Relaxed structures: ErSi on BeTe(110)

The contact is strained to fit the semiconductor's face, in one or more orientations, and the learned potential PET-MAD chose the terminations. DFT then relaxed each cell, with the semiconductor's middle held.

A periodic cell with two interfaces (Be22Er16Si12Te27), relaxed in r2SCAN:
77
Lattice="4.0024 5.6602 0 -4.0024 5.6602 0 -1.1307 -3.0721 39.9139" pbc="T T T"
Be -2.001 2.83 0
Be 2.001 2.83 0
Te 0 4.245 0
Te 0 9.905 0
Be 0 0 2.001
Be 0 5.66 2.001
Te -2.001 7.075 2.001
Te 2.001 7.075 2.001
Be -2.001 2.83 4.002
Be 2.001 2.83 4.002
Te 0 4.245 4.002
Te 0 9.905 4.002
Be 0 0 6.003
Be 0 5.66 6.003
Te -2.001 7.075 6.003
Te 2.001 7.075 6.003
Be 2.027 2.829 7.951
Be -2.019 2.863 8.011
Te 0.031 4.267 8.048
Te -0.026 9.921 8.041
Te -2.061 6.962 9.856
Be 0.086 5.67 10.106
Te 1.873 7.405 10.178
Er -0.556 9.197 11.12
Be 0.075 1.894 11.38
Te 0.414 4.224 12.159
Te -3.603 5.732 12.981
Te -0.137 7.837 13.656
Er 1.004 2.428 14.604
Er -1.004 5.385 15.374
Er 2.871 5.207 15.555
Si -1.117 2.36 16.554
Si -1.144 8.008 16.788
Si 0.881 0.897 17.222
Si 0.88 6.607 17.22
Er 0.876 3.847 18.238
Er -3.122 3.833 18.302
Er -1.143 1.094 19.378
Er -1.117 6.747 19.433
Si -1.12 3.953 20.449
Si 2.864 3.971 20.454
Si 0.871 2.476 21.046
Si -3.126 2.494 21.057
Er -3.125 5.361 22.117
Er 0.87 5.365 22.123
Er -1.127 2.659 23.201
Er -1.13 8.321 23.201
Si -1.126 -0.164 24.28
Si -1.131 5.498 24.278
Si -3.131 4.046 24.931
Si 0.873 4.047 24.927
Er 0.873 1.295 25.748
Er 0.873 6.953 25.75
Er -1.129 -1.506 27.052
Er -1.127 4.154 27.052
Te -1.128 1.298 27.989
Te -1.13 6.958 27.988
Te -3.131 4.026 29.831
Te 0.871 4.027 29.83
Be -1.13 2.603 30.031
Be -1.13 8.264 30.03
Te -1.13 1.154 31.944
Be -3.132 5.412 31.88
Be 0.871 5.412 31.88
Te -1.13 6.814 31.944
Be -1.131 2.588 33.91
Te -3.132 4.003 33.91
Te 0.87 4.003 33.91
Be -1.131 8.248 33.91
Te -1.131 1.173 35.912
Be -3.132 5.418 35.912
Be 0.87 5.418 35.912
Te -1.131 6.833 35.912
Be -1.131 2.588 37.913
Te -3.132 4.003 37.913
Te 0.87 4.003 37.913
Be -1.131 8.248 37.913
